Relaxed surfaces of YScO3 (Pnma)

Miller indices refer to the conventional cell with roughly a = 5.7 Å, b = 7.9 Å, c = 5.4 Å. A slab's termination, or an adsorbate's site, needn't be the most stable one. Unless it was free, the lattice is the bulk crystal's, which may come from another functional.

A (302) slab (84 O, 28 Sc and 28 Y atoms), relaxed in r2SCAN+rVV10:
140
Lattice="7.8784 0 0 0 19.8342 0 0 0 26.3091" pbc="T T F"
O 1.23 5.978 7.612
Sc 0.009 4.482 7.832
O 7.154 2.587 7.853
O 3.181 12.017 8.229
O 0.301 11.841 8.273
Y 1.853 13.899 8.284
O 5.723 0.084 8.38
O 6.136 5.148 8.355
Y 6.141 10.544 8.394
Sc 7.713 0.792 8.518
O 1.939 16.094 8.467
O 1.913 1.244 8.56
Sc 3.756 0.373 8.65
O 4.686 8.965 8.741
O 7.508 9.005 8.818
Y 1.854 10.42 8.955
Y 6.064 7.155 9.079
O 7.621 14.51 9.205
O 4.169 14.521 9.278
Sc 0.066 16.503 9.307
Sc 3.782 16.467 9.329
Y 2.224 6.161 9.436
O 0.198 18.598 9.459
Y 5.717 3.144 9.564
O 3.515 18.534 9.6
O 3.556 4.227 9.735
O 0.704 4.335 9.739
O 5.872 16.794 9.77
O 2.046 8.389 10.038
O 5.862 11.923 9.994
Sc 3.916 12.647 10.042
Sc 7.792 12.707 10.146
O 4.213 1.499 10.231
O 7.234 1.424 10.339
Y 2.078 2.634 10.295
O 1.905 13.318 10.346
Y 5.949 18.918 10.441
O 4.482 6.813 10.631
Sc 3.962 8.815 10.743
O 7.345 6.865 10.839
O 3.368 10.784 10.841
Sc 0.137 8.795 10.863
O 0.572 10.821 10.907
Y 1.773 18.537 11.068
Y 5.766 15.006 11.227
O 3.454 16.336 11.32
O 0.588 16.406 11.263
O 5.967 4.278 11.44
O 5.974 9.221 11.416
Sc 0.065 5.024 11.59
Sc 3.993 4.986 11.597
O 1.919 0.799 11.688
O 2.035 5.75 11.752
O 4.353 13.427 11.946
O 7.214 13.416 11.98
Y 2.028 14.754 12.054
Y 5.892 11.307 12.215
Sc 3.92 1.143 12.341
Sc 7.82 1.194 12.292
O 7.392 18.962 12.278
O 3.429 3.163 12.438
O 4.556 18.999 12.352
O 0.457 3.188 12.491
Y 2.039 10.763 12.652
Y 5.958 7.351 12.783
O 3.513 8.626 12.816
O 0.63 8.687 12.859
O 5.863 1.551 12.987
O 5.905 16.35 13.002
Sc 3.928 17.186 13.146
Sc 7.867 17.06 13.164
O 1.923 12.861 13.322
O 1.965 17.896 13.307
O 4.569 5.725 13.45
O 7.452 5.786 13.493
Y 2.019 7.061 13.526
Y 5.978 3.648 13.657
O 4.396 11.224 13.818
O 7.368 11.249 13.871
Sc 3.88 13.218 14.017
Sc 7.86 13.269 13.968
O 0.616 15.247 13.958
O 3.453 15.284 14.031
Y 1.953 3.105 14.094
O 3.275 0.996 14.329
Y 5.968 19.492 14.255
O 0.413 0.985 14.363
O 5.974 8.662 14.558
O 5.859 13.613 14.621
Sc 0.054 9.426 14.712
Sc 4.005 9.388 14.719
O 2.034 5.191 14.893
O 2.028 10.134 14.87
O 4.527 17.84 15.046
O 7.393 17.91 14.989
Y 1.827 19.24 15.082
Y 5.712 15.709 15.241
O 4.511 3.591 15.402
Sc 4.076 5.617 15.446
O 7.307 3.628 15.469
O 3.406 7.546 15.47
Sc 0.022 5.597 15.566
O 0.542 7.599 15.678
Y 2.01 15.328 15.868
O 5.844 1.093 15.963
Y 6.017 11.777 16.014
O 3.294 12.988 15.97
O 0.273 12.912 16.078
Sc 3.853 1.705 16.163
Sc 7.855 1.765 16.267
O 1.923 2.489 16.315
O 5.985 6.023 16.271
O 1.933 17.452 16.539
O 4.643 10.077 16.57
O 7.495 10.184 16.574
Y 1.778 11.268 16.745
O 7.455 15.712 16.709
Y 6.164 8.251 16.873
O 4.137 15.648 16.85
Sc 4.005 17.744 17.002
Sc 7.721 17.779 16.98
O 0.229 19.725 17.031
O 3.682 19.736 17.104
Y 2.124 7.257 17.23
Y 5.794 3.992 17.354
O 3.569 5.407 17.491
O 0.747 5.446 17.568
O 5.852 13.168 17.749
Sc 7.695 14.039 17.659
Sc 3.774 13.62 17.791
O 5.879 18.152 17.842
Y 2.202 3.867 17.915
O 1.784 14.327 17.929
Y 5.793 0.513 18.025
O 4.24 2.571 18.036
O 2.197 9.264 17.954
O 7.12 2.395 18.08
Sc 3.948 9.929 18.477
O 3.215 11.825 18.456
O 5.169 8.433 18.697

A (141) slab (72 O, 24 Sc and 24 Y atoms), relaxed in r2SCAN+rVV10:
120
Lattice="7.8608 0 0 -0.8401 17.5651 0 0 0 27.3662" pbc="T T F"
O 6.705 14.674 7.728
O 5.672 7.602 8.724
Y 5.726 13.139 8.686
Y 1.539 13.009 8.876
O 0.141 8.985 8.98
O -0.321 12.002 9.01
O 3.779 0.403 9.119
Sc -0.703 15.807 9.213
Sc -0.226 7.014 9.304
O 1.324 15.212 9.262
O 2.699 11.239 9.376
O 3.756 13.866 9.447
Sc 3.203 16.009 9.405
Sc 3.966 7.041 9.517
O 7.676 1.82 9.571
O 5.243 16.431 9.721
O 1.895 7.043 9.823
O 7.161 5.224 9.988
Y 6.132 9.472 9.982
Y 1.94 1.217 10.139
Y 5.765 1.035 10.202
O 2.072 3.467 10.277
Y 1.784 9.427 10.278
O 5.43 11.609 10.548
O 6.752 14.252 10.521
Sc 0.05 3.548 10.713
O 4.03 8.662 10.672
O 4.177 5.569 10.786
O 0.064 16.958 10.937
Sc 3.56 12.25 10.965
Sc -0.55 12.217 11.115
Sc 3.844 3.578 11.202
O 6.972 7.716 11.198
O 1.446 12.952 11.162
O 5.886 3.145 11.442
O 3.038 16.069 11.424
O 0.111 10.337 11.491
O 3.568 1.579 11.616
Y 1.073 15.095 11.754
Y 5.185 15.287 11.796
Y 6.108 5.849 12.013
Y 2.111 6.083 11.969
O 6.108 0.187 12.223
O 0.576 1.998 12.366
O 3.187 10.839 12.398
O 0.289 4.942 12.49
O 1.777 8.191 12.53
O 4.215 13.452 12.609
Sc 0.264 0.017 12.84
Sc 3.753 8.839 12.786
Sc 4.137 0.054 12.879
O 3.142 4.186 12.941
Sc -0.257 8.797 12.851
O 7.115 12.511 13.122
O 4.296 6.883 13.224
O 6.92 15.564 13.163
O 5.681 9.503 13.297
Y 1.479 11.73 13.527
Y 6.456 2.498 13.56
O 1.356 17.493 13.587
Y 2.241 2.379 13.84
Y 5.126 11.611 13.806
O 1.524 14.181 13.779
O 5.9 4.606 14.069
O 7.286 7.226 14.142
O 4.466 1.598 14.244
O 3.821 16.11 14.203
O 0.578 9.923 14.426
Sc 3.977 5.312 14.515
Sc -0.416 14.054 14.487
Sc 3.457 14.092 14.526
Sc -0.032 5.27 14.581
O 7.367 0.657 14.758
O 1.943 5.918 14.836
O 3.432 9.167 14.877
O 0.534 3.27 14.968
O 3.144 12.111 15
O 5.473 13.922 15.144
Y 1.609 8.026 15.397
Y 5.473 8.26 15.353
Y 5.557 16.386 15.57
Y 1.807 16.579 15.612
O 0.153 12.529 15.75
O 3.609 3.772 15.875
O 5.695 10.964 15.924
O -0.158 15.605 15.943
O 2.274 1.157 16.204
O 4.609 6.393 16.168
Sc -0.124 10.53 16.164
Sc 4.27 1.892 16.251
Sc 0.16 1.859 16.402
O 2.816 14.716 16.43
O 7.405 8.54 16.581
O 7.552 5.447 16.695
Sc 3.67 10.561 16.653
O 6.151 2.5 16.818
O 3.989 17.422 16.845
Y 1.936 4.681 17.089
O 1.648 10.642 17.089
Y 1.78 12.892 17.227
Y 5.816 13.074 17.164
Y 5.449 4.637 17.385
O 4.42 8.885 17.378
O 1.825 7.066 17.544
O 5.498 15.243 17.646
Sc -0.246 7.067 17.849
O 3.905 12.288 17.795
O 7.825 0.242 17.919
O 1.021 2.87 17.99
Sc -0.322 15.665 17.961
Sc 3.946 7.095 18.062
O 1.556 16.462 18.104
O -0.059 13.706 18.247
Sc 3.583 15.867 18.153
O 4.042 2.107 18.356
O 3.58 5.124 18.387
Y 2.181 1.1 18.491
O 5.909 6.507 18.643
Y 5.855 0.97 18.68
O 4.036 17 19.638

A (130) slab (60 O, 20 Sc and 20 Y atoms), relaxed in r2SCAN+rVV10:
100
Lattice="5.4079 0 0 0 18.8413 0 0 0 27.4962" pbc="T T F"
O 3.295 1.62 7.708
Y 5.191 2.179 8.227
O 4.356 15.556 8.152
O 1.666 6.436 8.367
O 4.723 8.691 8.488
Sc 5.18 17.293 8.508
O 0.747 0.229 8.666
Sc 2.919 7.943 8.653
Y 5.243 13.742 8.847
O 4.719 4.176 8.925
O 1.928 14.026 9.091
Y 2.661 4.737 9.335
O 4.122 11.854 9.293
Sc 2.557 0.9 9.382
O 3.645 17.944 9.485
Sc 5.327 10.264 9.617
O 1.735 9.11 9.685
O 1.625 2.785 9.846
Y 2.773 15.895 10.043
Y 0.289 7.24 10.073
O 3.555 6.72 10.166
O 0.654 16.69 10.22
O 4.322 1.781 10.411
Sc 2.744 12.843 10.557
O 1.163 11.578 10.738
O 4.344 14.23 10.738
Sc 0.005 3.639 10.82
O 1.1 5.374 11.04
O 4.692 9.249 11.236
Y 5.228 18.72 11.201
O 1.926 0.427 11.487
O 3.689 4.348 11.696
Y 2.549 9.834 11.661
O 1.675 14.357 11.822
Sc 5.399 15.59 11.96
O 3.652 16.7 11.991
Sc 2.743 6.168 12.066
O 1.635 7.902 12.234
Y 2.77 2.382 12.313
O 3.427 11.831 12.353
Y 0.139 12.461 12.576
O 0.662 3.013 12.713
O 4.266 0.594 13.08
O 4.33 6.892 13.139
Sc 2.627 18.149 13.133
Sc 5.382 8.645 13.154
O 0.972 16.913 13.183
O 0.991 10.519 13.423
O 4.715 14.411 13.539
Y 2.627 15.065 13.745
Y 5.331 4.961 13.751
O 2.011 5.615 13.958
O 3.695 9.508 14.074
O 3.676 3.114 14.313
Sc 2.678 11.381 14.343
O 1.562 0.591 14.416
Sc 5.331 1.877 14.363
O 1.626 13.134 14.358
O 3.366 17.013 14.783
Y 2.843 7.565 14.92
O 0.723 8.195 15.144
Y 0.067 17.644 15.184
O 4.339 12.124 15.262
Sc 0.039 13.858 15.43
O 0.948 3.326 15.505
Sc 2.695 4.436 15.537
O 4.379 5.67 15.674
Y 5.253 10.193 15.835
O 0.985 15.678 15.8
O 4.63 0.758 16.009
Y 2.524 1.306 16.295
O 1.988 10.777 16.26
O 3.804 14.653 16.456
Sc 2.709 16.387 16.676
O 1.64 5.797 16.758
O 3.867 8.449 16.758
Sc 0.04 7.183 16.939
O 1.618 18.245 17.085
O 3.358 3.337 17.276
O 0.851 13.306 17.33
Y 2.993 12.786 17.424
Y 0.069 4.131 17.453
O 4.329 17.241 17.65
O 4.439 10.916 17.811
Sc 2.623 9.762 17.879
O 0.941 2.083 18.011
Sc 5.261 0.285 18.115
O 1.418 8.172 18.203
Y 5.365 15.289 18.162
O 4.632 6.001 18.405
Y 2.539 6.285 18.649
O 2.015 15.85 18.571
O 3.451 0.956 18.83
Sc 0.215 12.083 18.844
Sc 2.476 2.733 18.989
O 2.019 11.335 19.008
O 4.37 13.59 19.129
O 1.652 4.47 19.344
Y 2.487 17.847 19.27
O 0.591 18.406 19.788

A (112) slab (60 O, 20 Sc and 20 Y atoms), relaxed in r2SCAN+rVV10 with the first 35 atoms held:
100
Lattice="9.7271 0 0 -3.035 10.7075 0 0 0 26.4593" pbc="T T F"
Sc 4.864 4.097 11.167
Sc 3.346 9.451 11.167
O 6.27 2.523 11.279
O 1.562 10.576 11.317
O 1.736 0.303 11.446
O 6.318 5.571 11.497
Y 0.291 8.655 11.511
O 0.596 6.433 11.74
Y 1.382 2.793 11.808
O 7.458 0.093 12.317
Sc 8.054 2.103 12.334
O -1.077 4.113 12.35
Sc 6.537 7.457 12.334
Y 4.999 1.413 12.859
O 2.75 8.48 12.927
O 4.645 3.903 13.221
Y 3.055 6.259 13.156
O 6.755 9.343 13.17
O 1.784 4.337 13.35
O 0.111 1.683 13.388
Sc 1.518 0.109 13.5
Sc 0 5.463 13.5
O -0.111 9.242 13.613
O -1.784 6.588 13.651
O 2.972 1.583 13.83
Y 6.672 4.667 13.844
O 5.082 7.022 13.78
O 6.977 2.445 14.074
Y 4.728 9.512 14.142
O 5.304 0.125 14.683
Sc 3.191 3.469 14.667
O 1.077 6.812 14.651
Sc 1.673 8.822 14.667
Y -1.382 8.132 15.193
O -0.596 4.492 15.261
O 3.929 8.676 7.503
O 8.177 1.498 7.721
Sc 6.68 4.855 7.908
Sc 5.163 10.198 7.874
O 2.813 5.739 8.265
Y 2.05 9.521 8.338
O 6.542 6.661 8.429
O 4.634 0.958 8.475
O 1.75 1.843 8.551
Sc -0.117 2.523 8.848
Y 2.976 3.647 8.775
O 5.223 3.951 8.801
O 6.746 9.656 8.813
Sc -1.598 8.128 8.923
O 7.965 3.939 8.953
O -0.272 6.604 8.985
Y 6.471 1.911 9.218
Y 4.396 7.053 9.204
O -0.046 9.447 9.168
O 3.912 10.462 9.433
Sc 3.037 0.7 9.821
Sc 1.525 6.117 9.818
O 0.967 4.083 9.884
O 2.329 8.083 9.954
O 9.145 1.724 10.567
Y -1.333 5.438 10.646
O 3.411 2.614 10.734
O 3.459 5.562 10.841
O -1.783 7.951 10.874
O 5.083 8.317 10.956
Y 6.39 10.21 10.972
O 3.469 5.377 15.438
Y -0.315 2.273 15.521
O -1.754 10.555 15.54
O 8.109 0.385 15.649
O 3.47 8.383 15.643
Sc 6.372 1.451 15.831
Sc 4.952 6.826 15.774
O 4.645 2.618 15.939
O 6.352 5.344 15.887
O 1.842 2.687 16.03
Y 3.314 0.735 16.136
O 6.381 8.307 16.255
O 0.473 9.182 16.327
O 7.325 2.874 17.074
Sc -1.339 4.871 17.146
O -1.015 6.936 17.149
Y 2.125 5.766 17.252
Y 5.257 4.22 17.465
Sc -2.503 10.401 17.535
O 5.936 0.412 17.64
Y 3.527 8.957 17.726
O -0.098 1.614 17.798
O 4.508 6.764 17.757
O 0.472 4.439 17.907
O 2.35 0.777 18.029
Sc 1.7 2.743 18.021
Sc 0.042 8.383 18.067
O 3.201 4.094 18.214
Y 6.657 7.333 18.284
O 1.851 7.677 18.412
Y 7.694 1.263 18.556
O 6.916 5.207 18.598
O 5.339 9.913 18.569
O -1.716 8.967 18.783

A (131) slab (60 O, 20 Sc and 20 Y atoms), relaxed in r2SCAN+rVV10 with the first 40 atoms held:
100
Lattice="7.8608 0 0 3.3003 14.1671 0 0 0 27.2938" pbc="T T F"
O 5.674 10.507 11.498
O 6.094 1.203 11.708
O 8.422 3.056 11.744
Y 9.32 12.831 11.675
Y 5.244 12.704 11.76
O 3.217 5.239 12.015
O 4.281 7.919 11.954
Sc 4.14 1.119 12.402
Sc 8.071 1.119 12.402
O 7.3 8.487 12.849
O 8.364 11.167 12.789
Y 6.337 3.701 13.044
O 2.187 1.035 13.096
Y 2.262 3.574 13.129
O 3.16 13.35 13.06
O 5.907 5.898 13.306
O 3.473 10.324 13.352
Sc 3.93 6.572 13.493
Sc 7.861 6.572 13.493
O 4.388 2.819 13.634
O 1.953 7.245 13.68
Y 9.385 9.443 13.942
Y 5.599 9.569 13.857
O 5.674 12.109 13.891
O 8.002 13.961 13.927
O 8.422 4.657 14.137
O 7.357 1.977 14.198
Sc 3.72 12.024 14.585
Sc 7.651 12.024 14.585
O 3.58 5.225 15.032
O 4.644 7.905 14.971
Y 2.616 0.439 15.227
O 7.3 10.088 15.242
Y 6.402 0.312 15.312
O 9.628 11.94 15.279
O 2.187 2.636 15.489
O 7.614 7.062 15.535
Sc 4.14 3.31 15.676
Sc 8.071 3.31 15.676
O 3.968 13.724 15.817
O 2.978 11.725 7.739
O 3.786 0.961 8.58
Y 9.897 10.345 8.908
O 7.68 2.513 9.012
Y 5.726 10.259 9.071
O 5.488 12.446 9.126
Sc 3.471 13.049 9.066
Sc 7.363 13.244 9.184
O 3.869 9.3 9.376
O 9.4 13.721 9.439
Y 2.006 1.907 9.521
O 2.054 4.183 9.481
Y 5.747 1.746 9.637
O 7.919 11.143 9.561
O 4.132 6.318 9.722
O 6.857 8.563 9.819
Sc 8 4.199 10.17
Sc 3.898 4.45 10.3
O 0.935 0.251 10.577
O 5.952 4.245 10.645
O 3.075 11.688 10.565
O 3.683 2.454 10.871
Y 5.949 6.873 10.873
Y 2.329 6.967 10.858
O 9.61 9.124 11.073
O 8.134 6.08 11.173
O 7.193 13.569 11.161
Sc 7.677 9.775 11.312
Sc 3.682 9.789 11.409
O 6.108 4.012 15.744
O 4.334 10.624 15.929
Y 1.818 6.36 16.16
O 9.842 8.977 16.156
O 4.648 1.382 16.254
Y 5.74 6.131 16.251
O 6.917 12.883 16.359
Sc 4.006 8.73 16.638
O 7.682 1.863 17.116
O 8.768 4.599 17.114
Sc 7.848 8.771 17.057
O 3.739 6.815 17.35
Y 5.943 11.185 17.391
Y 9.916 11.426 17.377
O 5.826 8.891 17.462
O 9.578 13.578 17.553
O 3.921 3.867 17.66
Sc 3.785 14.051 17.798
Sc 4.376 0.282 17.942
O 2.311 0.727 17.992
O 8.6 7.192 18.033
O 8.055 10.573 18.014
Y 6.146 3.014 18.278
O 4.06 12.096 18.269
Y 1.922 2.941 18.373
O 6.064 5.405 18.461
Sc 3.981 5.497 18.787
Sc 8.201 5.446 18.943
O 4.92 1.578 19.195
O 7.925 3.456 19.422
O 2.277 4.995 19.542
